Relaxed surfaces of ScZr5N8 (C2/m)

Miller indices refer to the conventional cell with roughly a = 10.6 Å, b = 3.2 Å, c = 11.1 Å, beta = 100.0°. A slab's termination, or an adsorbate's site, needn't be the most stable one. Unless it was free, the lattice is the bulk crystal's, which may come from another functional.

A (102) slab (32 N, 4 Sc and 20 Zr atoms), relaxed in r2SCAN with the first 33 atoms held:
56
Lattice="3.2439 0 0 0 26.7767 0 0 0 24.113" pbc="T T F"
N 1.622 12.577 6.428
Zr 0 20.236 6.402
N 1.622 21.488 6.395
N 1.622 15.5 6.458
N 1.622 18.551 6.473
Sc 0 16.991 6.601
Zr 0 13.871 6.673
Zr 1.622 11.731 8.338
N 0 20.292 8.503
Sc 1.622 21.979 8.548
N 0 4.036 8.637
N 0 7.026 8.593
N 0 10.074 8.6
N 0 13.156 8.62
N 0 17.331 8.627
Zr 1.622 25.176 8.569
N 0 26.41 8.606
Zr 1.622 8.443 8.744
N 0 23.501 8.677
Zr 1.622 5.268 8.849
Zr 1.622 18.742 8.843
Zr 0 3.181 10.607
Zr 0 16.6 10.558
N 1.622 11.83 10.732
N 1.622 25.185 10.701
Sc 0 0 10.782
N 1.622 4.585 10.794
N 1.622 8.804 10.76
Zr 0 13.388 10.782
N 1.622 14.947 10.832
N 1.622 17.972 10.804
N 1.622 22.192 10.77
N 1.622 1.592 10.863
Zr 0 23.596 10.929
Zr 0 10.21 11.058
Zr 1.622 8.05 12.724
Zr 1.622 21.453 12.669
Sc 1.622 4.927 12.815
N 0 3.334 12.921
N 0 6.432 12.938
N 0 9.351 12.94
N 0 13.757 12.901
N 0 0.274 12.952
Zr 1.622 14.957 13.002
N 0 16.708 12.951
N 0 19.874 13.049
N 0 22.86 12.964
Zr 1.622 18.166 13.051
Zr 1.622 1.7 13.162
Zr 0 26.399 14.896
Zr 0 23.223 14.959
N 1.622 0.871 15.131
N 1.622 18.68 15.118
N 1.622 21.646 15.147
N 1.622 24.668 15.137
Zr 0 19.94 15.164

A (102) slab with F added as an adsorbate (1 F, 64 N, 8 Sc and 40 Zr atoms), relaxed in r2SCAN with the first 66 atoms held:
113
Lattice="6.4879 0 0 0 26.7767 0 0 0 24.113" pbc="T T F"
N 1.622 12.577 6.428
N 4.866 12.577 6.428
Zr 0 20.236 6.402
Zr 3.244 20.236 6.402
N 1.622 21.488 6.395
N 4.866 21.488 6.395
N 1.622 15.5 6.458
N 4.866 15.5 6.458
N 1.622 18.551 6.473
N 4.866 18.551 6.473
Sc 0 16.991 6.601
Sc 3.244 16.991 6.601
Zr 0 13.871 6.673
Zr 3.244 13.871 6.673
Zr 1.622 11.731 8.338
Zr 4.866 11.731 8.338
N 0 20.292 8.503
N 3.244 20.292 8.503
Sc 1.622 21.979 8.548
Sc 4.866 21.979 8.548
N 0 4.036 8.637
N 3.244 4.036 8.637
N 0 7.026 8.593
N 3.244 7.026 8.593
N 0 10.074 8.6
N 3.244 10.074 8.6
N 0 13.156 8.62
N 3.244 13.156 8.62
N 0 17.331 8.627
N 3.244 17.331 8.627
Zr 1.622 25.176 8.569
Zr 4.866 25.176 8.569
N 0 26.41 8.606
N 3.244 26.41 8.606
Zr 1.622 8.443 8.744
Zr 4.866 8.443 8.744
N 0 23.501 8.677
N 3.244 23.501 8.677
Zr 1.622 5.268 8.849
Zr 4.866 5.268 8.849
Zr 1.622 18.742 8.843
Zr 4.866 18.742 8.843
Zr 0 3.181 10.607
Zr 3.244 3.181 10.607
Zr 0 16.6 10.558
Zr 3.244 16.6 10.558
N 1.622 11.83 10.732
N 4.866 11.83 10.732
N 1.622 25.185 10.701
N 4.866 25.185 10.701
Sc 0 0 10.782
Sc 3.244 0 10.782
N 1.622 4.585 10.794
N 4.866 4.585 10.794
N 1.622 8.804 10.76
N 4.866 8.804 10.76
Zr 0 13.388 10.782
Zr 3.244 13.388 10.782
N 1.622 14.947 10.832
N 4.866 14.947 10.832
N 1.622 17.972 10.804
N 4.866 17.972 10.804
N 1.622 22.192 10.77
N 4.866 22.192 10.77
N 1.622 1.592 10.863
N 4.866 1.592 10.863
Zr 0 23.578 10.943
Zr 3.244 23.574 10.952
Zr 0 10.213 11.058
Zr 3.244 10.213 11.058
Zr 1.622 8.051 12.724
Zr 4.866 8.051 12.724
Zr 1.6 21.419 12.706
Zr 4.888 21.419 12.706
Sc 1.622 4.926 12.817
Sc 4.866 4.926 12.817
N 0 0.275 12.948
N 3.244 0.275 12.949
N 0 3.333 12.922
N 3.244 3.333 12.922
N 0 6.43 12.935
N 3.244 6.43 12.935
N 0 9.35 12.94
N 3.244 9.35 12.94
N 0 13.763 12.894
N 3.244 13.759 12.895
N 0 16.709 12.947
N 3.244 16.707 12.94
Zr 1.625 14.972 13.003
Zr 4.863 14.972 13.003
N 0 19.869 12.975
N 0 22.861 12.973
N 3.244 22.868 12.953
Zr 1.603 18.197 13.055
Zr 4.885 18.197 13.055
N 3.244 19.867 13.054
Zr 1.622 1.695 13.167
Zr 4.866 1.695 13.167
Zr 3.244 23.197 14.935
Zr 0 26.377 14.888
Zr 3.244 26.38 14.89
Zr 0 23.194 14.965
N 1.622 0.858 15.129
N 4.866 0.858 15.13
N 1.63 18.679 15.116
N 4.858 18.679 15.116
N 1.641 21.652 15.078
N 4.847 21.652 15.078
N 1.616 24.671 15.12
N 4.872 24.671 15.12
Zr 3.244 19.927 15.185
Zr 0 19.913 15.442
F 0.002 20.319 17.36

A (102) slab with F added as an adsorbate (1 F, 64 N, 8 Sc and 40 Zr atoms), relaxed in r2SCAN with the first 66 atoms held:
113
Lattice="6.4879 0 0 0 26.7767 0 0 0 24.113" pbc="T T F"
N 1.622 12.577 6.428
N 4.866 12.577 6.428
Zr 0 20.236 6.402
Zr 3.244 20.236 6.402
N 1.622 21.488 6.395
N 4.866 21.488 6.395
N 1.622 15.5 6.458
N 4.866 15.5 6.458
N 1.622 18.551 6.473
N 4.866 18.551 6.473
Sc 0 16.991 6.601
Sc 3.244 16.991 6.601
Zr 0 13.871 6.673
Zr 3.244 13.871 6.673
Zr 1.622 11.731 8.338
Zr 4.866 11.731 8.338
N 0 20.292 8.503
N 3.244 20.292 8.503
Sc 1.622 21.979 8.548
Sc 4.866 21.979 8.548
N 0 4.036 8.637
N 3.244 4.036 8.637
N 0 7.026 8.593
N 3.244 7.026 8.593
N 0 10.074 8.6
N 3.244 10.074 8.6
N 0 13.156 8.62
N 3.244 13.156 8.62
N 0 17.331 8.627
N 3.244 17.331 8.627
Zr 1.622 25.176 8.569
Zr 4.866 25.176 8.569
N 0 26.41 8.606
N 3.244 26.41 8.606
Zr 1.622 8.443 8.744
Zr 4.866 8.443 8.744
N 0 23.501 8.677
N 3.244 23.501 8.677
Zr 1.622 5.268 8.849
Zr 4.866 5.268 8.849
Zr 1.622 18.742 8.843
Zr 4.866 18.742 8.843
Zr 0 3.181 10.607
Zr 3.244 3.181 10.607
Zr 0 16.6 10.558
Zr 3.244 16.6 10.558
N 1.622 11.83 10.732
N 4.866 11.83 10.732
N 1.622 25.185 10.701
N 4.866 25.185 10.701
Sc 0 0 10.782
Sc 3.244 0 10.782
N 1.622 4.585 10.794
N 4.866 4.585 10.794
N 1.622 8.804 10.76
N 4.866 8.804 10.76
Zr 0 13.388 10.782
Zr 3.244 13.388 10.782
N 1.622 14.947 10.832
N 4.866 14.947 10.832
N 1.622 17.972 10.804
N 4.866 17.972 10.804
N 1.622 22.192 10.77
N 4.866 22.192 10.77
N 1.622 1.592 10.863
N 4.866 1.592 10.863
Zr 0 23.592 10.937
Zr 3.244 23.592 10.937
Zr 0 10.223 11.066
Zr 3.244 10.219 11.056
Zr 1.623 8.051 12.722
Zr 4.865 8.051 12.722
Zr 1.622 21.435 12.667
Zr 4.866 21.435 12.667
Sc 1.622 4.926 12.817
Sc 4.866 4.926 12.817
N 0 13.598 12.789
N 0 16.739 12.829
N 0 3.331 12.923
N 3.244 3.331 12.923
N 0 6.429 12.935
N 3.244 6.43 12.935
N 0 9.348 12.942
N 3.244 9.349 12.94
N 0 0.271 12.951
N 3.244 0.272 12.952
N 3.244 13.796 12.967
N 3.244 16.707 12.963
Zr 1.625 18.136 13.018
Zr 4.863 18.136 13.018
N 0 19.882 13.039
N 3.244 19.88 13.035
N 0 22.858 12.964
N 3.244 22.858 12.964
Zr 1.622 1.695 13.164
Zr 4.866 1.695 13.164
Zr 1.544 14.896 13.172
Zr 4.944 14.896 13.172
F 0 15.076 14.809
Zr 0 26.387 14.894
Zr 3.244 26.388 14.894
Zr 0 23.208 14.954
Zr 3.244 23.208 14.954
N 1.622 0.861 15.131
N 4.866 0.861 15.131
N 1.623 18.673 15.106
N 4.865 18.673 15.106
N 1.622 21.641 15.137
N 4.866 21.641 15.137
N 1.622 24.663 15.131
N 4.866 24.663 15.131
Zr 0 19.919 15.15
Zr 3.244 19.921 15.151
